Relaxed structures: CaSnO3/PbTiO3 on K0.5Ag0.5NbO3(001)

Each layer is strained to the substrate's lattice, and an alloy is one ordered cell. In a superlattice, the layers' middles were held while the interfaces relaxed.

A superlattice of the two layers (Ca11O72Pb13Sn11Ti13), relaxed in r2SCAN:
120
Lattice="5.603 0 0 0 5.603 0 0 0 47.1133" pbc="T T T"
Ti 2.757 2.743 0.112
Sn 0.007 5.564 0.073
O 3.992 1.278 0.377
O 4.348 4.004 0.39
Ca 5.556 2.565 1.939
Ca 2.845 5.333 1.938
O 0.536 0.193 2.026
O 2.311 2.947 1.973
O 3.9 1.107 3.534
O 4.489 3.915 3.527
Sn 5.586 0.001 3.973
Sn 2.811 2.794 3.965
O 1.12 1.669 4.384
O 1.676 4.462 4.366
Ca 2.729 0.268 5.915
O 3.385 2.586 5.928
Ca 0.068 3.071 5.924
O 5.017 5.386 5.93
O 1.119 1.673 7.468
O 1.682 4.475 7.468
Sn 0 0 7.891
Sn 2.801 2.801 7.891
O 3.921 1.128 8.315
O 4.484 3.93 8.315
O 0.575 0.209 9.864
Ca 5.54 2.531 9.864
O 2.227 3.011 9.864
Ca 2.864 5.333 9.864
O 3.921 1.128 11.414
O 4.484 3.93 11.414
Sn 0 0 11.837
Sn 2.801 2.801 11.837
O 1.119 1.673 12.261
O 1.682 4.475 12.261
Ca 2.739 0.27 13.81
O 3.376 2.592 13.81
Ca 0.063 3.072 13.81
O 5.028 5.394 13.81
O 1.119 1.67 15.34
O 1.679 4.477 15.364
Sn 5.596 0.007 15.777
Sn 2.798 2.798 15.774
O 3.912 1.126 16.204
O 4.477 3.934 16.212
O 0.555 0.23 17.743
O 2.224 2.985 17.735
Ca 5.528 2.554 17.776
Ca 2.846 5.321 17.75
O 3.905 1.136 19.324
O 4.442 3.952 19.337
Sn 5.597 0.007 19.707
Sn 2.762 2.786 19.71
O 1.664 4.482 20.003
O 1.034 1.739 20.124
O 3.22 2.748 21.727
O 5.292 5.427 21.744
Pb 2.77 0.135 21.768
Ca 0.006 3.023 21.836
O 1.28 1.449 23.431
O 1.453 4.173 23.474
Ti 5.583 0.15 23.64
Ti 2.843 2.943 23.633
O 4.14 1.292 23.808
O 4.276 4.077 23.819
Pb 2.821 0.232 25.647
O 2.638 2.688 25.607
Pb 0.039 3.034 25.62
O 0.174 5.507 25.605
O 4.194 1.32 27.468
O 4.213 4.13 27.466
Ti 0.016 0.134 27.563
Ti 2.811 2.938 27.561
O 1.42 1.321 27.676
O 1.39 4.124 27.671
Pb 2.809 0.174 29.536
O 2.938 2.724 29.52
Pb 0.01 2.975 29.533
O 5.47 5.526 29.52
O 1.399 1.402 31.376
O 1.402 4.204 31.376
Ti 0 0 31.475
Ti 2.801 2.801 31.475
O 4.201 1.399 31.574
O 4.204 4.201 31.574
O 0.134 0 33.43
Pb 2.812 0 33.43
O 2.668 2.802 33.43
Pb 5.593 2.801 33.43
O 4.201 1.399 35.285
O 4.204 4.201 35.285
Ti 0 0 35.385
Ti 2.801 2.801 35.385
O 1.399 1.402 35.484
O 1.402 4.204 35.484
Pb 2.791 0 37.339
O 5.469 0 37.339
Pb 0.01 2.802 37.339
O 2.935 2.801 37.339
O 1.386 1.48 39.196
O 1.411 4.284 39.192
Ti 2.811 2.689 39.301
Ti 5.598 5.494 39.281
O 4.208 1.465 39.379
O 4.197 4.27 39.377
Pb 0.028 2.578 41.238
O 2.666 2.921 41.248
Pb 2.79 5.366 41.239
O 0.132 0.108 41.253
O 4.223 1.494 43.085
O 4.189 4.29 43.095
Ti 2.823 2.678 43.242
Ti 5.587 5.488 43.188
O 1.384 1.507 43.307
O 1.411 4.305 43.317
O 5.398 0.129 45.149
Pb 0.005 2.654 45.111
Pb 2.777 5.418 45.122
O 2.999 2.886 45.179
O 1.218 1.664 46.977
O 1.667 4.408 46.976
